Relaxed structures from a DFT study of these cases:
- the sublimation Ta2(OiPr)8(OMe)2(s) → Ta2(OiPr)8(OMe)2(g); molecular crystal, 1 formula unit per primitive cell
- the sublimation 1/2 Ta2(OiPr)8(OMe)2(s) → TaC13H31O5(g); molecular crystal, 1 formula unit per primitive cell
- gaseous Ta2(OiPr)8(OMe)2 in the saturated vapor over solid Ta2(OiPr)8(OMe)2; molecular crystal, 1 formula unit per primitive cell
- gaseous TaC13H31O5 in the saturated vapor over solid Ta2(OiPr)8(OMe)2; molecular crystal, 1 formula unit per primitive cell
- gaseous TaC13H31O5, the monomer of Ta2(OiPr)8(OMe)2; 1 formula unit per primitive cell

They can include metastable forms, forms that only their symmetry keeps from distorting, and reference structures, such as a clean host or a free molecule. Many lattices were held, and may come from another functional.

The crystal (TaC13H31O5), relaxed in rev-vdW-DF2 with the lattice free:
{"group": "P-1", "cell": {"a": 8.936, "b": 9.527, "c": 11.96, "alpha": 109.46, "beta": 97.05, "gamma": 104.8}, "sites": [["C", "2i", 0.0578, 0.7192, 0.0824], ["C", "2i", 0.1113, 0.0567, 0.6639], ["C", "2i", 0.1518, 0.5044, 0.691], ["C", "2i", 0.1924, 0.9351, 0.6666], ["C", "2i", 0.2017, 0.8341, 0.5401], ["C", "2i", 0.2222, 0.7745, 0.1657], ["C", "2i", 0.2309, 0.0587, 0.98], ["C", "2i", 0.2643, 0.6433, 0.1949], ["C", "2i", 0.2684, 0.6133, 0.8118], ["C", "2i", 0.2705, 0.3377, 0.3256], ["C", "2i", 0.3941, 0.2416, 0.4753], ["C", "2i", 0.3955, 0.5452, 0.8469], ["C", "2i", 0.4018, 0.2731, 0.3589], ["H", "2i", 0.0113, 0.0003, 0.3916], ["H", "2i", 0.0324, 0.8179, 0.0646], ["H", "2i", 0.0347, 0.3301, 0.8757], ["H", "2i", 0.0501, 0.6275, 0.9946], ["H", "2i", 0.0609, 0.5565, 0.669], ["H", "2i", 0.0819, 0.7748, 0.4801], ["H", "2i", 0.0914, 0.391, 0.6959], ["H", "2i", 0.1066, 0.1272, 0.7564], ["H", "2i", 0.1259, 0.8568, 0.7072], ["H", "2i", 0.1505, 0.9402, 0.9206], ["H", "2i", 0.1532, 0.2533, 0.3131], ["H", "2i", 0.1776, 0.1365, 0.6253], ["H", "2i", 0.1789, 0.5938, 0.2417], ["H", "2i", 0.1983, 0.0938, 0.0687], ["H", "2i", 0.2021, 0.634, 0.8847], ["H", "2i", 0.2143, 0.4818, 0.6161], ["H", "2i", 0.2188, 0.1424, 0.9371], ["H", "2i", 0.2258, 0.8691, 0.2519], ["H", "2i", 0.2553, 0.7437, 0.5452], ["H", "2i", 0.2628, 0.5484, 0.1105], ["H", "2i", 0.2743, 0.9071, 0.4992], ["H", "2i", 0.2762, 0.3577, 0.2406], ["H", "2i", 0.2762, 0.16, 0.4647], ["H", "2i", 0.2812, 0.45, 0.3983], ["H", "2i", 0.3405, 0.4329, 0.8559], ["H", "2i", 0.3844, 0.6889, 0.2543], ["H", "2i", 0.4131, 0.351, 0.5538], ["H", "2i", 0.4654, 0.5225, 0.7769], ["H", "2i", 0.4761, 0.6274, 0.9346], ["H", "2i", 0.4806, 0.6418, 0.6294], ["H", "2i", 0.4846, 0.1883, 0.4951], ["O", "2i", 0.3387, 0.7617, 0.8066], ["O", "2i", 0.3393, 0.8398, 0.1107], ["O", "2i", 0.3491, 0.014, 0.7422], ["O", "2i", 0.3861, 0.1302, 0.2623], ["O", "2i", 0.3925, 0.0591, 0.9969], ["Ta", "2i", 0.4921, 0.9642, 0.8458]]}

A free molecule (26 C, 62 H, 10 O and 2 Ta atoms), relaxed in rev-vdW-DF2:
100
pbc="F F F"
H -2.726 -1.787 0.273
H -1.452 -2.754 -0.555
H -1.295 -2.376 1.191
H 2.726 1.787 -0.273
H 1.295 2.376 -1.191
H 1.452 2.754 0.555
H 0.452 -0.683 5.188
H 1.063 -2.358 5.073
H -0.623 -1.99 4.616
H 2.549 -0.596 2.038
H 2.997 -1.559 3.476
H 2.387 0.106 3.682
H 2.372 2.382 2.905
H 2.24 3.244 4.463
H 1.703 4.039 2.955
H -1.558 3.05 4.579
H -0.614 4.435 3.966
H -0.133 3.629 5.488
H -2.017 0.567 4.586
H -3.506 -0.245 5.147
H -3.614 1.312 4.273
H -5.194 0.205 2.556
H -4.638 -1.23 1.657
H -5.056 -1.372 3.387
H -2.138 5.377 -0.576
H -1.844 4.103 -1.792
H -0.574 4.515 -0.601
H -4.066 2.332 0.696
H -3.902 2.782 -1.025
H -4.285 4.036 0.191
H -0.452 0.683 -5.188
H -1.063 2.358 -5.073
H 0.623 1.99 -4.616
H -2.549 0.596 -2.038
H -2.997 1.559 -3.476
H -2.387 -0.106 -3.682
H -2.372 -2.382 -2.905
H -2.24 -3.244 -4.463
H -1.703 -4.039 -2.955
H 1.558 -3.05 -4.579
H 0.614 -4.435 -3.966
H 0.133 -3.629 -5.488
H 2.017 -0.567 -4.586
H 3.506 0.245 -5.147
H 3.614 -1.312 -4.273
H 5.194 -0.205 -2.556
H 4.638 1.23 -1.657
H 5.056 1.372 -3.387
H 2.138 -5.377 0.576
H 1.844 -4.103 1.792
H 0.574 -4.515 0.601
H 4.066 -2.332 -0.696
H 3.902 -2.782 1.025
H 4.285 -4.036 -0.191
H 0.816 -2.295 2.588
H 0.415 1.543 4.216
H -2.567 -1.319 3.078
H -2.049 3.71 1.254
H -0.816 2.295 -2.588
H -0.415 -1.543 -4.216
H 2.567 1.319 -3.078
H 2.049 -3.71 -1.254
O -0.033 -0.448 2.53
O -0.252 2.282 2.416
O -2.587 0.42 1.975
O -1.518 2.125 0.059
O 0.033 0.448 -2.53
O 0.252 -2.282 -2.416
O 2.587 -0.42 -1.975
O 1.518 -2.125 -0.059
O -0.953 -0.784 -0.117
O 0.953 0.784 0.117
C -1.646 -1.996 0.216
C 1.646 1.996 -0.216
C 0.41 -1.611 4.594
C 2.287 -0.813 3.083
C 1.752 3.077 3.49
C -0.544 3.464 4.48
C -3.067 0.357 4.335
C -4.598 -0.718 2.629
C -1.659 4.399 -0.746
C -3.711 3.113 0.008
C -0.41 1.611 -4.594
C -2.287 0.813 -3.083
C -1.752 -3.077 -3.49
C 0.544 -3.464 -4.48
C 3.067 -0.357 -4.335
C 4.598 0.718 -2.629
C 1.659 -4.4 0.746
C 3.711 -3.113 -0.008
C 0.861 -1.349 3.16
C 0.347 2.515 3.685
C -3.159 -0.384 3.006
C -2.22 3.358 0.215
C -0.861 1.349 -3.16
C -0.347 -2.515 -3.685
C 3.159 0.384 -3.006
C 2.22 -3.358 -0.215
Ta -0.823 0.811 1.308
Ta 0.823 -0.811 -1.308

A free molecule (26 C, 62 H, 10 O and 2 Ta atoms), relaxed in rev-vdW-DF2:
100
pbc="F F F"
H -1.91 -2.482 0.957
H -0.31 -3.119 0.427
H -0.445 -2.187 1.954
H 1.91 2.482 -0.957
H 0.445 2.187 -1.954
H 0.31 3.119 -0.427
H 0.509 1.056 5.1
H 1.685 -0.259 5.385
H -0.013 -0.649 4.992
H 3.227 0.69 3.488
H 2.054 2.019 3.281
H 2.498 0.989 1.881
H 0.815 4.969 3.083
H 0.06 5.05 1.466
H 1.265 3.781 1.829
H -2.266 4.924 2.529
H -1.556 4.816 4.167
H -2.677 3.549 3.592
H -3.973 1.173 3.974
H -2.222 1.186 4.342
H -3.318 0.116 5.261
H -4.991 -0.905 2.825
H -3.922 -2.252 2.352
H -4.302 -1.981 4.076
H -5.333 2.536 -0.521
H -4.193 2.568 0.861
H -4.754 1.006 0.21
H -1.972 3.384 -2.096
H -2.464 3.94 -0.471
H -3.625 4.007 -1.835
H -0.509 -1.056 -5.1
H -1.685 0.259 -5.385
H 0.013 0.649 -4.992
H -2.498 -0.989 -1.881
H -3.227 -0.69 -3.488
H -2.054 -2.019 -3.281
H -1.265 -3.781 -1.829
H -0.815 -4.969 -3.083
H -0.06 -5.05 -1.466
H 2.266 -4.924 -2.529
H 1.556 -4.816 -4.167
H 2.677 -3.549 -3.592
H 2.222 -1.186 -4.342
H 3.318 -0.116 -5.261
H 3.973 -1.173 -3.974
H 4.991 0.905 -2.825
H 3.922 2.252 -2.352
H 4.302 1.981 -4.076
H 5.333 -2.536 0.521
H 4.193 -2.568 -0.861
H 4.754 -1.006 -0.21
H 1.972 -3.384 2.096
H 2.464 -3.94 0.471
H 3.625 -4.007 1.835
H 1.472 -0.986 3.005
H -0.296 2.76 3.492
H -2.002 -1.143 3.531
H -3.594 1.498 -1.959
H -1.472 0.986 -3.005
H 0.296 -2.76 -3.492
H 2.002 1.143 -3.531
H 3.594 -1.498 1.959
O 0.018 0.363 2.531
O -1.156 2.661 1.624
O -2.637 0.032 1.963
O -2.213 1.278 -0.468
O -0.018 -0.363 -2.531
O 1.156 -2.661 -1.624
O 2.637 -0.032 -1.963
O 2.213 -1.278 0.468
O -0.593 -1.073 0.194
O 0.593 1.073 -0.194
C -0.826 -2.285 0.923
C 0.826 2.285 -0.923
C 0.815 0.045 4.782
C 2.307 0.994 2.964
C 0.432 4.365 2.245
C -1.869 4.231 3.288
C -3.114 0.548 4.268
C -4.099 -1.481 3.116
C -4.467 2.033 -0.062
C -2.808 3.424 -1.382
C -0.815 -0.045 -4.782
C -2.307 -0.994 -2.964
C -0.432 -4.365 -2.245
C 1.869 -4.231 -3.288
C 3.114 -0.548 -4.268
C 4.099 1.481 -3.116
C 4.467 -2.033 0.062
C 2.808 -3.424 1.382
C 1.164 0.038 3.296
C -0.692 3.447 2.717
C -2.895 -0.554 3.236
C -3.286 2.018 -1.029
C -1.164 -0.038 -3.296
C 0.692 -3.447 -2.717
C 2.895 0.554 -3.236
C 3.286 -2.018 1.029
Ta -1.132 0.817 1.053
Ta 1.132 -0.817 -1.053

A free molecule (13 C, 31 H, 5 O and 1 Ta atoms), relaxed in rev-vdW-DF2:
50
pbc="F F F"
H 2.296 1.891 3.349
H 0.733 2.724 3.1
H 0.77 0.952 3.385
H -2.848 -1.694 1.209
H -2.969 -2.136 2.935
H -1.6 -2.73 1.955
H -1.757 1.468 2.997
H -3.037 0.384 3.607
H -2.974 0.804 1.874
H -2.578 2.517 -0.139
H -3.934 1.838 -1.086
H -2.517 2.539 -1.923
H -1.945 -1.192 -2.264
H -2.137 0.318 -3.196
H -3.549 -0.412 -2.376
H -0.448 -2.961 -0.494
H 0.337 -4.464 0.066
H 1.025 -3.555 -1.312
H 3.294 -3.399 -0.08
H 3.35 -2.655 1.541
H 2.627 -4.276 1.329
H 2.268 3.926 -2.998
H 3.335 3.31 -1.702
H 1.66 3.792 -1.323
H 2.342 0.156 -3.554
H 3.744 1.135 -3.041
H 2.679 1.718 -4.355
H -0.903 -0.851 3.436
H -2.474 0.022 -0.155
H 0.854 -2.521 1.58
H 0.781 1.92 -2.721
O 1.422 1.598 1.507
O -0.508 -0.34 1.5
O -0.743 0.786 -0.97
O 1.599 -1.341 0.061
O 1.837 1.152 -1.157
C 1.293 1.795 2.9
C -2.268 -1.873 2.128
C -2.361 0.581 2.76
C -2.839 1.953 -1.047
C -2.467 -0.223 -2.296
C 0.522 -3.456 -0.337
C 2.747 -3.283 0.868
C 2.301 3.319 -2.08
C 2.701 1.183 -3.393
C -1.464 -0.629 2.504
C -2.152 0.593 -1.047
C 1.388 -2.643 0.617
C 1.832 1.895 -2.362
Ta 0.737 0.364 0.196

A free molecule (13 C, 31 H, 5 O and 1 Ta atoms), relaxed in rev-vdW-DF2:
50
pbc="F F F"
H 0.313 -3.908 1.333
H -0.764 -3.341 2.645
H -1.36 -3.371 0.952
H 2.201 2.452 2.609
H 2.718 1.371 3.935
H 0.98 1.619 3.612
H 3.311 -0.688 0.796
H 4.115 -0.056 2.259
H 3.631 1.065 0.955
H 2.213 -0.484 -3.47
H 3.013 -0.847 -1.915
H 3.512 0.582 -2.861
H 1.859 2.615 -3.014
H 0.3 2.507 -2.148
H 0.579 1.516 -3.607
H -2.25 3.315 -0.102
H -2.656 3.989 1.502
H -3.67 2.699 0.788
H -3.296 1.205 2.866
H -1.625 0.835 3.379
H -2.287 2.476 3.619
H -2.807 -2.128 -3.836
H -1.688 -0.825 -3.326
H -3.334 -0.911 -2.637
H -0.381 -3.839 -1.452
H 0.071 -2.553 -2.608
H -1.012 -3.883 -3.12
H 1.719 -0.591 2.712
H 2.058 1.239 -0.922
H -0.729 2.385 1.65
H -2.758 -3.066 -1.513
O 0.001 -1.862 1.428
O 0.978 0.539 1.182
O 0.529 -0.044 -1.44
O -1.744 0.85 0.718
O -1.604 -1.555 -0.757
C -0.48 -3.184 1.591
C 1.969 1.516 3.141
C 3.341 0.154 1.504
C 2.65 -0.036 -2.564
C 1.054 1.93 -2.704
C -2.638 3.068 0.897
C -2.274 1.608 2.941
C -2.48 -1.51 -2.985
C -0.744 -3.218 -2.284
C 1.981 0.34 2.17
C 1.61 0.806 -1.837
C -1.767 2.012 1.563
C -1.951 -2.387 -1.854
Ta -0.405 -0.41 0.207
